Relaxed structures: P4/mmm NbRu(111) on Pnma MoO3(100)

4 cells of NbRu(111) on 5 of MoO3(100), with [11-2] along [02-1]; the film is strained by +4.9% and −0.8% in the plane and −2.5% along its normal. The learned potential PET-MAD placed the film on the substrate, for up to three pairs of terminations. DFT then relaxed up to 6 Å on each side of the interface, with the rest of the substrate held and the rest of the film rigid, and the same atoms of each slab alone.

The interface (30 Mo, 28 Nb, 90 O and 28 Ru atoms), relaxed in r2SCAN+rVV10:
176
Lattice="-7.3737 3.9015 0 -3.6869 -7.8029 0 0 0 44.8" pbc="T T F"
O -10.141 -3.789 6.577
O -6.455 -3.789 6.577
O -2.768 -3.789 6.577
O -6.455 0.112 6.577
O -2.768 0.112 6.577
Mo -10.141 -3.619 8.234
Mo -6.454 -3.619 8.234
Mo -2.768 -3.619 8.234
Mo -6.454 0.282 8.234
Mo -2.768 0.282 8.234
O -6.456 -5.787 8.45
O -2.769 -5.787 8.45
O -6.456 -1.886 8.45
O -2.769 -1.886 8.45
O -6.456 2.015 8.45
O -8.299 -3.917 8.775
O -4.612 -3.917 8.775
O -8.299 -0.015 8.775
O -4.612 -0.015 8.775
O -0.925 -0.015 8.775
O -10.143 -3.9 10.612
O -6.456 -3.9 10.612
O -2.77 -3.9 10.612
O -6.456 0.001 10.612
O -2.77 0.001 10.612
O -4.614 -5.923 10.911
O -8.301 -2.022 10.911
O -4.614 -2.022 10.911
O -8.3 1.88 10.911
O -4.614 1.88 10.911
Mo -8.297 -4.194 11.139
Mo -4.61 -4.194 11.139
Mo -8.297 -0.292 11.139
Mo -4.61 -0.292 11.139
Mo -0.923 -0.292 11.139
O -8.296 -4.035 12.804
O -4.609 -4.035 12.804
O -8.296 -0.134 12.804
O -4.609 -0.134 12.804
O -0.922 -0.134 12.804
O -6.452 -5.986 13.399
O -10.139 -2.085 13.399
O -6.452 -2.085 13.399
O -2.765 -2.085 13.399
O -6.452 1.817 13.399
Mo -6.452 -6.152 15.065
Mo -10.139 -2.25 15.065
Mo -6.452 -2.25 15.065
Mo -2.765 -2.25 15.065
Mo -6.452 1.651 15.065
O -10.139 -3.984 15.287
O -6.452 -3.984 15.287
O -2.765 -3.984 15.287
O -6.452 -0.082 15.287
O -2.765 -0.082 15.287
O -4.609 -5.853 15.595
O -8.296 -1.951 15.595
O -4.609 -1.951 15.595
O -0.922 -1.951 15.595
O -4.609 1.95 15.595
O -6.452 -5.852 17.416
O -2.765 -5.852 17.416
O -6.452 -1.95 17.416
O -2.765 -1.95 17.416
O -6.452 1.951 17.416
O -8.296 -3.819 17.724
O -4.609 -3.819 17.724
O -8.296 0.082 17.724
O -4.609 0.082 17.724
O -0.922 0.082 17.724
Mo -4.609 -5.553 17.946
Mo -8.296 -1.651 17.946
Mo -4.609 -1.651 17.946
Mo -0.922 -1.651 17.946
Mo -4.609 2.25 17.946
O -4.609 -5.718 19.612
O -8.296 -1.817 19.612
O -4.609 -1.817 19.612
O -0.922 -1.817 19.612
O -4.609 2.085 19.612
O -10.139 -3.767 20.207
O -6.452 -3.767 20.207
O -2.765 -3.767 20.207
O -6.452 0.134 20.207
O -2.765 0.134 20.207
Mo -10.145 -3.781 21.869
Mo -2.772 -3.779 21.865
Mo -6.43 -3.734 21.858
Mo -2.774 0.138 21.858
Mo -6.474 0.156 21.875
O -6.427 -5.74 22.133
O -2.8 -5.683 22.099
O -6.448 -1.844 22.107
O -2.78 -1.818 22.136
O -6.452 2.08 22.093
O -8.257 -3.748 22.517
O -4.606 -3.746 22.631
O -8.344 0.14 22.6
O -4.586 0.102 22.568
O -0.966 0.094 22.593
O -10.155 -3.67 24.169
O -6.468 0.087 24.247
O -4.635 2.116 24.546
Mo -8.327 -3.823 24.58
Mo -4.632 0.249 24.625
Mo -0.907 0.2 24.643
O -4.646 -5.677 24.656
O -6.495 -3.79 24.71
Mo -4.619 -3.74 24.689
O -8.349 -1.828 24.724
O -2.741 0.111 24.709
Mo -8.275 0.16 24.736
O -2.717 -3.649 24.755
O -4.628 -1.767 24.862
O -8.003 2.173 25.093
O -8.94 -3.989 26.51
O -5.307 0.523 26.616
Nb -5.381 -5.557 26.698
O -0.76 0.376 26.723
O -4.708 -3.533 26.819
Nb -8.406 -1.782 26.781
Nb -4.197 -1.381 26.787
O -7.84 0.262 26.77
Nb -6.647 2.148 26.751
Ru -3.779 1.173 27.879
Ru -6.229 -2.651 27.985
Ru -1.762 -2.594 28.045
Ru -3.132 -6.325 28.079
Nb -6.428 -0.008 28.45
Nb -8.227 -4.181 28.451
Nb -1.716 -0.161 28.536
Nb -3.695 -3.984 28.604
Ru -5.74 -5.3 29.644
Ru -8.377 -1.493 29.638
Ru -3.958 -1.361 29.627
Ru -6.761 2.594 29.563
Nb -4.245 1.232 30.416
Nb -3.309 -6.525 30.547
Nb -6.154 -2.68 30.479
Nb -1.482 -2.73 30.51
Ru -6.322 -0.101 31.24
Ru -8.259 -4.007 31.295
Ru -1.804 -0.088 31.288
Ru -3.72 -3.885 31.362
Nb -5.853 -5.199 32.252
Nb -8.618 -1.298 32.252
Nb -4.009 -1.298 32.252
Nb -6.774 2.604 32.252
Ru -3.483 -6.453 33.137
Ru -6.248 -2.552 33.137
Ru -1.639 -2.552 33.137
Ru -4.404 1.35 33.137
Nb -8.449 -3.809 33.993
Nb -3.841 -3.809 33.993
Nb -6.606 0.093 33.993
Nb -1.997 0.093 33.993
Ru -6.048 -5.049 34.975
Ru -8.813 -1.147 34.975
Ru -4.205 -1.147 34.975
Ru -6.97 2.754 34.975
Nb -3.566 -6.36 35.847
Nb -6.331 -2.459 35.847
Nb -1.722 -2.459 35.847
Nb -4.487 1.443 35.847
Ru -8.545 -3.715 36.613
Ru -3.936 -3.715 36.613
Ru -6.702 0.186 36.613
Ru -2.093 0.186 36.613
Nb -5.997 -5.051 37.649
Nb -8.762 -1.15 37.649
Nb -4.153 -1.15 37.649
Nb -6.919 2.752 37.649
Ru -3.62 -6.287 38.194
Ru -6.385 -2.385 38.194
Ru -1.776 -2.385 38.194
Ru -4.542 1.516 38.194

The strained slab of P4/mmm NbRu(111) alone (28 Nb and 28 Ru atoms), relaxed in r2SCAN+rVV10:
56
Lattice="-7.3737 3.9015 0 -3.6869 -7.8029 0 0 0 25.6" pbc="T T F"
Nb -3.667 -1.632 7.235
Nb -8.163 -1.515 7.267
Nb -5.333 -5.436 7.364
Nb -6.329 2.188 7.359
Ru -10.163 -2.98 8.023
Ru -3.72 0.903 7.986
Ru -5.722 -2.902 8.109
Ru -8.521 1.039 8.08
Nb -3.286 -4.309 8.744
Nb -5.966 -0.209 8.736
Nb -1.37 -0.183 8.737
Nb -7.929 -4.316 8.752
Ru -8.085 -1.693 9.674
Ru -3.475 -1.651 9.651
Ru -5.635 -5.354 9.83
Ru -6.562 2.419 9.823
Nb -10.446 -2.669 10.618
Nb -8.739 0.977 10.62
Nb -4.097 0.954 10.621
Nb -5.836 -2.641 10.662
Ru -1.557 -0.235 11.417
Ru -8.045 -4.111 11.456
Ru -3.637 -3.994 11.571
Ru -6.409 -0.052 11.585
Nb -5.742 -5.284 12.425
Nb -8.507 -1.382 12.425
Nb -3.899 -1.382 12.425
Nb -6.664 2.519 12.425
Ru -3.372 -6.537 13.311
Ru -6.138 -2.636 13.311
Ru -1.529 -2.636 13.311
Ru -4.294 1.266 13.311
Nb -8.339 -3.893 14.167
Nb -3.73 -3.893 14.167
Nb -6.495 0.008 14.167
Nb -1.887 0.008 14.167
Ru -5.938 -5.133 15.149
Ru -8.703 -1.232 15.149
Ru -4.095 -1.232 15.149
Ru -6.86 2.67 15.149
Nb -3.455 -6.445 16.021
Nb -6.221 -2.543 16.021
Nb -1.612 -2.543 16.021
Nb -4.377 1.358 16.021
Ru -8.435 -3.799 16.787
Ru -3.826 -3.799 16.787
Ru -6.591 0.102 16.787
Ru -1.983 0.102 16.787
Nb -5.886 -5.136 17.823
Nb -8.652 -1.234 17.823
Nb -4.043 -1.234 17.823
Nb -6.808 2.667 17.823
Ru -3.509 -6.371 18.368
Ru -6.275 -2.47 18.368
Ru -1.666 -2.47 18.368
Ru -4.431 1.432 18.368

The interface (30 Mo, 28 Nb, 90 O and 28 Ru atoms), relaxed in r2SCAN+rVV10:
176
Lattice="-7.3737 3.9015 0 -3.6869 -7.8029 0 0 0 46.08" pbc="T T F"
O -10.141 -3.789 6.889
O -6.455 -3.789 6.889
O -2.768 -3.789 6.889
O -6.455 0.112 6.889
O -2.768 0.112 6.889
Mo -10.141 -3.619 8.546
Mo -6.454 -3.619 8.546
Mo -2.768 -3.619 8.546
Mo -6.454 0.282 8.546
Mo -2.768 0.282 8.546
O -6.456 -5.787 8.762
O -2.769 -5.787 8.762
O -6.456 -1.886 8.762
O -2.769 -1.886 8.762
O -6.456 2.015 8.762
O -8.299 -3.917 9.086
O -4.612 -3.917 9.086
O -8.299 -0.015 9.086
O -4.612 -0.015 9.086
O -0.925 -0.015 9.086
O -10.143 -3.9 10.923
O -6.456 -3.9 10.923
O -2.77 -3.9 10.923
O -6.456 0.001 10.923
O -2.77 0.001 10.923
O -4.614 -5.923 11.223
O -8.301 -2.022 11.223
O -4.614 -2.022 11.223
O -8.3 1.88 11.223
O -4.614 1.88 11.223
Mo -8.297 -4.194 11.451
Mo -4.61 -4.194 11.451
Mo -8.297 -0.292 11.451
Mo -4.61 -0.292 11.451
Mo -0.923 -0.292 11.451
O -8.296 -4.035 13.116
O -4.609 -4.035 13.116
O -8.296 -0.134 13.116
O -4.609 -0.134 13.116
O -0.922 -0.134 13.116
O -6.452 -5.986 13.711
O -10.139 -2.085 13.711
O -6.452 -2.085 13.711
O -2.765 -2.085 13.711
O -6.452 1.817 13.711
Mo -6.452 -6.152 15.377
Mo -10.139 -2.25 15.377
Mo -6.452 -2.25 15.377
Mo -2.765 -2.25 15.377
Mo -6.452 1.651 15.377
O -10.139 -3.984 15.599
O -6.452 -3.984 15.599
O -2.765 -3.984 15.599
O -6.452 -0.082 15.599
O -2.765 -0.082 15.599
O -4.609 -5.853 15.907
O -8.296 -1.951 15.907
O -4.609 -1.951 15.907
O -0.922 -1.951 15.907
O -4.609 1.95 15.907
O -6.452 -5.852 17.727
O -2.765 -5.852 17.727
O -6.452 -1.95 17.727
O -2.765 -1.95 17.727
O -6.452 1.951 17.727
O -8.296 -3.819 18.036
O -4.609 -3.819 18.036
O -8.296 0.082 18.036
O -4.609 0.082 18.036
O -0.922 0.082 18.036
Mo -4.609 -5.553 18.258
Mo -8.296 -1.651 18.258
Mo -4.609 -1.651 18.258
Mo -0.922 -1.651 18.258
Mo -4.609 2.25 18.258
O -4.609 -5.718 19.924
O -8.296 -1.817 19.924
O -4.609 -1.817 19.924
O -0.922 -1.817 19.924
O -4.609 2.085 19.924
O -10.139 -3.767 20.519
O -6.452 -3.767 20.519
O -2.765 -3.767 20.519
O -6.452 0.134 20.519
O -2.765 0.134 20.519
Mo -10.152 -3.74 22.174
Mo -6.454 -3.684 22.187
Mo -2.768 -3.723 22.172
Mo -6.45 0.184 22.182
Mo -2.76 0.199 22.175
O -6.441 -5.781 22.411
O -2.785 -5.773 22.443
O -2.766 -1.878 22.433
O -6.45 -1.838 22.393
O -6.47 2.068 22.415
O -8.323 -3.843 22.879
O -4.582 -3.838 22.883
O -0.935 0.05 22.928
O -8.324 0.064 22.881
O -4.575 0.068 22.883
O -6.45 -3.757 24.479
O -6.459 0.153 24.556
O -8.294 -1.931 24.946
Mo -8.3 -0.203 24.937
O -4.615 -5.84 24.971
Mo -8.255 -4.098 24.954
Mo -4.625 -4.103 24.952
O -10.096 -3.818 24.956
O -2.77 -3.803 24.976
O -4.623 -1.942 24.972
O -0.921 -1.929 25.012
Mo -4.649 -0.201 24.956
Mo -0.92 -0.197 24.975
O -2.809 0.078 24.962
O -4.589 1.966 25
O -7.714 -3.83 26.805
O -5.043 -3.899 26.875
O -8.091 -0.081 26.909
O -5.06 -0.039 26.861
O -0.87 0.035 26.953
Ru -6.6 -1.042 28.043
Ru -3.692 -4.671 28.139
Ru -2.314 -0.824 28.129
Ru -8.933 -4.65 28.156
Nb -6.38 -3.465 28.287
Nb -1.631 -3.45 28.55
Nb -3.622 -7.349 28.613
Nb -4.442 0.411 28.643
Ru -8.831 -2.1 29.694
Ru -4.309 -2.116 29.715
Ru -6.089 -6.032 29.81
Ru -7.004 1.734 29.847
Nb -8.445 -4.77 30.499
Nb -3.9 -4.735 30.517
Nb -6.634 -0.865 30.49
Nb -2.014 -0.892 30.488
Ru -3.615 -7.31 31.397
Ru -1.781 -3.477 31.424
Ru -6.422 -3.417 31.367
Ru -4.489 0.411 31.426
Nb -5.998 -6.097 32.341
Nb -8.783 -2.215 32.293
Nb -4.182 -2.23 32.311
Nb -6.908 1.698 32.34
Ru -8.416 -4.869 33.18
Ru -3.808 -4.869 33.18
Ru -6.573 -0.968 33.18
Ru -1.964 -0.968 33.18
Nb -10.786 -3.615 34.065
Nb -6.178 -3.615 34.065
Nb -8.943 0.286 34.065
Nb -4.334 0.286 34.065
Ru -5.781 -6.303 35.04
Ru -8.546 -2.402 35.04
Ru -3.937 -2.402 35.04
Ru -6.702 1.5 35.04
Nb -8.257 -4.992 35.855
Nb -3.648 -4.992 35.855
Nb -6.413 -1.091 35.855
Nb -1.805 -1.091 35.855
Ru -10.652 -3.735 36.742
Ru -6.044 -3.735 36.742
Ru -8.809 0.166 36.742
Ru -4.2 0.166 36.742
Nb -5.742 -6.328 37.815
Nb -8.507 -2.427 37.815
Nb -3.898 -2.427 37.815
Nb -6.663 1.474 37.815
Ru -8.19 -5.045 38.416
Ru -3.581 -5.045 38.416
Ru -6.346 -1.143 38.416
Ru -1.738 -1.143 38.416
Nb -10.696 -3.708 39.188
Nb -6.088 -3.708 39.188
Nb -8.853 0.193 39.188
Nb -4.244 0.193 39.188

The strained slab of P4/mmm NbRu(111) alone (28 Nb and 28 Ru atoms), relaxed in r2SCAN+rVV10:
56
Lattice="-7.3737 3.9015 0 -3.6869 -7.8029 0 0 0 25.6" pbc="T T F"
Ru -8.872 -4.574 7.338
Ru -4.264 -4.573 7.339
Ru -7.029 -0.671 7.338
Ru -2.42 -0.672 7.338
Nb -3.886 -7.211 7.834
Nb -6.652 -3.309 7.834
Nb -2.043 -3.309 7.834
Nb -4.807 0.592 7.834
Ru -6.453 -5.856 8.732
Ru -9.218 -1.955 8.732
Ru -4.61 -1.955 8.732
Ru -7.376 1.947 8.732
Nb -8.8 -4.61 9.666
Nb -4.191 -4.609 9.666
Nb -6.956 -0.707 9.666
Nb -2.348 -0.708 9.666
Ru -3.891 -7.194 10.451
Ru -6.657 -3.292 10.451
Ru -2.048 -3.293 10.451
Ru -4.812 0.609 10.452
Nb -6.195 -6.018 11.446
Nb -8.961 -2.117 11.445
Nb -4.352 -2.117 11.446
Nb -7.117 1.785 11.446
Ru -8.47 -4.839 12.318
Ru -3.861 -4.839 12.318
Ru -6.627 -0.938 12.318
Ru -2.018 -0.937 12.318
Nb -10.84 -3.585 13.203
Nb -6.231 -3.585 13.203
Nb -8.996 0.316 13.203
Nb -4.388 0.316 13.203
Ru -5.834 -6.273 14.178
Ru -8.599 -2.372 14.178
Ru -3.991 -2.372 14.178
Ru -6.756 1.53 14.178
Nb -8.31 -4.962 14.993
Nb -3.702 -4.962 14.993
Nb -6.467 -1.061 14.993
Nb -1.858 -1.061 14.993
Ru -10.706 -3.705 15.88
Ru -6.097 -3.705 15.88
Ru -8.862 0.196 15.88
Ru -4.254 0.196 15.88
Nb -5.795 -6.298 16.953
Nb -8.56 -2.397 16.953
Nb -3.952 -2.397 16.953
Nb -6.717 1.505 16.953
Ru -8.243 -5.014 17.554
Ru -3.635 -5.014 17.554
Ru -6.4 -1.113 17.554
Ru -1.791 -1.113 17.554
Nb -10.75 -3.678 18.326
Nb -6.141 -3.678 18.326
Nb -8.907 0.223 18.326
Nb -4.298 0.223 18.326
